Relaxed structures from a DFT study of these cases:
- Hf in place of one Si atom in the top plane of the Si-terminated CoSi2(111) surface
- Hf in place of one Si atom 1.5 Å below the Si-terminated CoSi2(111) surface
- Hf in place of one Si atom 4.5 Å below the Si-terminated CoSi2(111) surface
- Hf in place of one Si atom 6.1 Å below the Si-terminated CoSi2(111) surface

They can include metastable forms, forms that only their symmetry keeps from distorting, and reference structures, such as a clean host or a free molecule. Many lattices were held, and may come from another functional. Learned potentials proposed many of the starting structures, and made any amorphous part.

A slab (16 Co, 1 Hf and 31 Si atoms), relaxed in rev-vdW-DF2 with the first 12 atoms held:
48
Lattice="7.5604 0 0 -3.7802 6.5475 0 0 0 24.3" pbc="T T F"
Si 0 2.183 5.5
Si 3.78 2.183 5.5
Si -1.89 5.456 5.5
Si 1.89 5.456 5.5
Co 1.89 1.091 6.272
Co 5.67 1.091 6.272
Co 0 4.365 6.272
Co 3.78 4.365 6.272
Si 0 0 7.043
Si 3.78 0 7.043
Si -1.89 3.274 7.043
Si 1.89 3.274 7.043
Si 1.889 1.092 8.562
Si 5.671 1.092 8.562
Si 0 4.364 8.562
Si 3.78 4.365 8.569
Co 0 0.003 9.362
Co 3.78 0 9.372
Co -1.888 3.273 9.363
Co 1.888 3.273 9.362
Si 0 2.183 10.125
Si 3.78 2.188 10.124
Si -1.895 5.454 10.124
Si 1.894 5.454 10.124
Si 3.779 0 11.679
Si 1.892 3.276 11.671
Si 5.666 3.276 11.671
Si 3.779 6.545 11.671
Co -0.001 2.183 12.445
Co 3.779 2.186 12.439
Co -1.894 5.455 12.439
Co 1.892 5.455 12.439
Si 1.9 1.085 13.218
Si 5.658 1.085 13.217
Si -0.001 4.379 13.217
Si 3.779 4.366 13.236
Si -0.001 2.183 14.74
Si 3.779 2.17 14.755
Si -1.879 5.464 14.755
Si 1.877 5.464 14.755
Co 1.873 1.101 15.532
Co 5.685 1.101 15.531
Co -0.001 4.347 15.531
Co 3.779 4.366 15.528
Si -0.001 0.011 16.228
Si -1.882 3.27 16.228
Si 1.881 3.27 16.228
Hf 3.779 0.001 16.586

A slab (16 Co, 1 Hf and 31 Si atoms), relaxed in rev-vdW-DF2 with the first 12 atoms held:
48
Lattice="7.5604 0 0 -3.7802 6.5475 0 0 0 24.3" pbc="T T F"
Si 0 2.183 5.5
Si 3.78 2.183 5.5
Si -1.89 5.456 5.5
Si 1.89 5.456 5.5
Co 1.89 1.091 6.272
Co 5.67 1.091 6.272
Co 0 4.365 6.272
Co 3.78 4.365 6.272
Si 0 0 7.043
Si 3.78 0 7.043
Si -1.89 3.274 7.043
Si 1.89 3.274 7.043
Si 1.89 1.096 8.566
Si 5.67 1.091 8.56
Si 0.004 4.363 8.566
Si 3.777 4.363 8.566
Co -1.89 3.276 9.357
Co 1.89 3.274 9.361
Co -3.778 6.546 9.357
Co -0.002 6.546 9.357
Si -0.003 2.181 10.13
Si 3.783 2.181 10.13
Si -1.89 5.456 10.147
Si 1.89 5.46 10.13
Si -1.89 3.282 11.675
Si 1.89 3.274 11.675
Si -3.774 6.544 11.675
Si -0.007 6.544 11.675
Co 0 2.183 12.439
Co 3.779 2.183 12.439
Co 1.89 5.456 12.439
Co -1.891 5.456 12.471
Si 1.89 1.115 13.248
Si 5.67 1.092 13.226
Si 0.02 4.353 13.249
Si 3.759 4.354 13.248
Si -0.012 2.176 14.74
Si 3.792 2.176 14.74
Si 1.889 5.47 14.74
Hf -1.891 5.456 15.007
Co 5.67 1.092 15.552
Co 1.89 1.254 15.666
Co 0.14 4.284 15.666
Co 3.639 4.284 15.666
Si 3.889 0.063 16.321
Si 7.451 0.063 16.321
Si 5.669 3.148 16.321
Si 1.889 3.274 16.655

A slab (16 Co, 1 Hf and 31 Si atoms), relaxed in rev-vdW-DF2 with the first 12 atoms held:
48
Lattice="7.5604 0 0 -3.7802 6.5475 0 0 0 24.3" pbc="T T F"
Si 0 2.183 5.5
Si 3.78 2.183 5.5
Si -1.89 5.456 5.5
Si 1.89 5.456 5.5
Co 1.89 1.091 6.272
Co 5.67 1.091 6.272
Co 0 4.365 6.272
Co 3.78 4.365 6.272
Si 0 0 7.043
Si 3.78 0 7.043
Si -1.89 3.274 7.043
Si 1.89 3.274 7.043
Si 1.88 1.085 8.565
Si 5.681 1.085 8.565
Si 0 4.365 8.582
Si 3.78 4.377 8.565
Co 0 0 9.359
Co 3.78 0.006 9.371
Co 1.896 3.27 9.371
Co 5.665 3.27 9.371
Si 0 2.207 10.169
Si 3.78 2.182 10.174
Si -1.868 5.444 10.169
Si 1.869 5.444 10.169
Si 3.78 0.028 11.694
Si 1.914 3.26 11.694
Si 5.646 3.26 11.694
Hf 0 0 11.839
Co 3.78 2.182 12.511
Co 0 2.336 12.593
Co -1.756 5.379 12.593
Co 1.757 5.379 12.593
Si 1.952 1.126 13.41
Si 5.609 1.126 13.41
Si 3.78 4.294 13.41
Si 0 4.365 13.64
Si 0 2.184 14.944
Si 3.781 2.182 14.895
Si -1.888 5.455 14.944
Si 1.889 5.455 14.944
Co 1.898 1.095 15.698
Co 5.663 1.095 15.698
Co 3.781 4.356 15.698
Co 0 4.365 15.872
Si 0 0 16.423
Si 3.781 0.024 16.449
Si 1.912 3.261 16.449
Si 5.649 3.261 16.449

A slab (16 Co, 1 Hf and 31 Si atoms), relaxed in rev-vdW-DF2 with the first 12 atoms held:
48
Lattice="7.5604 0 0 -3.7802 6.5475 0 0 0 24.3" pbc="T T F"
Si 0 2.183 5.5
Si 3.78 2.183 5.5
Si -1.89 5.456 5.5
Si 1.89 5.456 5.5
Co 1.89 1.091 6.272
Co 5.67 1.091 6.272
Co 0 4.365 6.272
Co 3.78 4.365 6.272
Si 0 0 7.043
Si 3.78 0 7.043
Si -1.89 3.274 7.043
Si 1.89 3.274 7.043
Si 1.89 1.091 8.464
Si 5.67 1.156 8.557
Si -0.056 4.333 8.557
Si 3.836 4.333 8.557
Co 0.104 0.06 9.399
Co 3.676 0.06 9.399
Co 1.89 3.154 9.399
Co -1.89 3.274 9.444
Hf 1.89 5.456 10.155
Si -0.02 2.194 10.268
Si 3.8 2.194 10.268
Si -1.89 5.433 10.268
Si 0.019 0.011 11.821
Si 3.761 0.011 11.821
Si -1.89 3.274 11.78
Si 1.89 3.252 11.821
Co -0.017 2.192 12.597
Co 3.796 2.192 12.597
Co -1.89 5.438 12.597
Co 1.89 5.457 12.642
Si 1.89 1.092 13.344
Si 5.67 1.083 13.42
Si 0.007 4.37 13.419
Si 3.772 4.37 13.419
Si -0.012 2.19 14.92
Si 3.792 2.19 14.92
Si -1.89 5.443 14.92
Si 1.89 5.457 14.942
Co 1.89 1.092 15.632
Co 5.67 1.099 15.739
Co -0.007 4.362 15.739
Co 3.786 4.362 15.739
Si 0.013 0.008 16.388
Si 3.766 0.008 16.388
Si -1.89 3.274 16.439
Si 1.89 3.258 16.388
